Relaxed crystal structures

GeBr2Cl (C2/m), relaxed in r2SCAN+D4:
{"group": "C2/m", "cell": {"a": 6.514, "b": 11.595, "c": 7.436, "beta": 104.38}, "sites": [["Ge", "4i", 0.0548, 0, 0.1689], ["Br", "8j", 0.249, 0.162, 0.2695], ["Cl", "4i", 0.2257, 0, 0.7302]]}

GeH3Cl (Cmc21), relaxed in r2SCAN+D4:
{"group": "Cmc2_1", "cell": {"a": 7.033, "b": 5.528, "c": 8.284}, "sites": [["Ge", "4a", 0, 0.0586, 0.198], ["Cl", "4a", 0, 0.3247, -0.0011], ["H", "4a", 0, 0.8167, 0.1128], ["H", "8b", 0.1806, 0.1157, 0.2895]]}

GeH3Cl (Cmc21), relaxed in HSE06+D3:
{"group": "Cmc2_1", "cell": {"a": 7.004, "b": 5.469, "c": 8.247}, "sites": [["Ge", "4a", 0, 0.0603, 0.197], ["Cl", "4a", 0, 0.328, -0.003], ["H", "4a", 0, 0.8152, 0.1114], ["H", "8b", 0.1816, 0.1185, 0.2891]]}

NH4GeCl3 (R3m), relaxed in r2SCAN+D4:
{"group": "R3m", "cell": {"a": 7.628, "c": 9.207}, "sites": [["Ge", "3a", 0, 0, 0.5], ["Cl", "9b", 0.8477, 0.1523, 0.6365], ["N", "3a", 0, 0, 0.0491], ["H", "3a", 0, 0, 0.9384], ["H", "9b", 0.0727, 0.9273, 0.0888]]}

GePH4Cl3 (R3m), relaxed in r2SCAN+D4:
{"group": "R3m", "cell": {"a": 7.67, "c": 9.739}, "sites": [["Ge", "3a", 0, 0, 0.5], ["Cl", "9b", 0.8492, 0.1508, 0.6288], ["P", "3a", 0, 0, -0.0156], ["H", "3a", 0, 0, 0.8407], ["H", "9b", 0.099, 0.901, 0.0327]]}

GeSbH4Cl3 (P1), relaxed in r2SCAN+D4:
{"group": "P1", "cell": {"a": 5.544, "b": 5.556, "c": 5.59, "alpha": 89.63, "beta": 93.06, "gamma": 94.49}, "sites": [["Ge", "1a", 0, 0, 0], ["Sb", "1a", 0.4747, 0.5143, 0.4803], ["H", "1a", 0.2943, 0.5012, 0.7099], ["H", "1a", 0.3045, 0.5072, 0.2251], ["H", "1a", 0.6485, 0.2822, 0.4916], ["H", "1a", 0.6528, 0.7707, 0.4914], ["Cl", "1a", 0.05, 0.0153, 0.4242], ["Cl", "1a", 0.4181, -0.0039, 0.9701], ["Cl", "1a", 0.8993, 0.5763, 0.9885]]}

GeH2Cl2 (Cmc21), relaxed in r2SCAN+D4:
{"group": "Cmc2_1", "cell": {"a": 7.413, "b": 6.782, "c": 8.79}, "sites": [["Ge", "4a", 0, 0.0453, 0.194], ["Cl", "4a", 0, 0.2515, 0.0055], ["Cl", "4a", 0, 0.757, 0.0912], ["H", "8b", 0.1769, 0.0731, 0.2764]]}

GeAsH4Cl3 (P1), relaxed in r2SCAN+D4:
{"group": "P1", "cell": {"a": 5.412, "b": 5.476, "c": 5.489, "alpha": 90.24, "beta": 92.07, "gamma": 92.28}, "sites": [["Ge", "1a", 0, 0, 0], ["As", "1a", 0.4846, 0.5168, 0.4857], ["H", "1a", 0.3328, 0.5157, 0.7054], ["H", "1a", 0.3163, 0.5168, 0.2658], ["H", "1a", 0.6374, 0.2976, 0.4836], ["H", "1a", 0.652, 0.7386, 0.4862], ["Cl", "1a", 0.0193, 0.0214, 0.4342], ["Cl", "1a", 0.4321, 0.0099, 0.9821], ["Cl", "1a", 0.9423, 0.5658, 0.9849]]}

GePH6Cl (R3m), relaxed in r2SCAN+D4:
{"group": "R3m", "cell": {"a": 7.359, "c": 9.349}, "sites": [["Cl", "3a", 0, 0, 0], ["Ge", "3a", 0, 0, 0.2374], ["P", "3a", 0, 0, 0.5867], ["H", "9b", 0.8843, 0.1157, 0.274], ["H", "9b", 0.0947, 0.9053, 0.6658]]}

GeSbH4Cl3 (P1), relaxed in HSE06+D3:
{"group": "P1", "cell": {"a": 5.485, "b": 5.508, "c": 5.535, "alpha": 90.05, "beta": 92.47, "gamma": 93.69}, "sites": [["Ge", "1a", 0, 0, 0], ["Sb", "1a", 0.4792, 0.5123, 0.4829], ["H", "1a", 0.2959, 0.5029, 0.7149], ["H", "1a", 0.3085, 0.5073, 0.2271], ["H", "1a", 0.655, 0.2766, 0.4917], ["H", "1a", 0.6582, 0.7681, 0.4936], ["Cl", "1a", 0.0464, 0.0181, 0.4288], ["Cl", "1a", 0.423, -0.0016, 0.9721], ["Cl", "1a", 0.908, 0.572, 0.9887]]}

GeSbH4Cl3 (R3m), relaxed in r2SCAN+D4:
{"group": "R3m", "cell": {"a": 8.159, "c": 11.15}, "sites": [["Sb", "3a", 0, 0, 0.5], ["Cl", "9b", 0.8563, 0.1437, 0.6078], ["Ge", "3a", 0, 0, 0.9744], ["H", "3a", 0, 0, 0.8381], ["H", "9b", 0.1011, 0.8989, 0.02]]}

GeSbH4Cl3 (P1), relaxed in r2SCAN+D4:
{"group": "P1", "cell": {"a": 8.713, "b": 5.469, "c": 5.79, "alpha": 45.12, "beta": 72.5, "gamma": 70.79}, "sites": [["Sb", "1a", 0, 0, 0], ["Ge", "1a", 0.4881, 1.0468, 0.016], ["Cl", "1a", 0.2519, 0.1235, 0.6336], ["Cl", "1a", 0.9583, 0.5247, -0.0938], ["Cl", "1a", 0.6502, 0.9472, 0.3176], ["H", "1a", 0.8919, 0.2351, 0.6747], ["H", "1a", 0.4108, 0.7212, 0.2624], ["H", "1a", 0.3739, 0.3813, 0.9061], ["H", "1a", 0.6069, 1.0771, 0.7486]]}
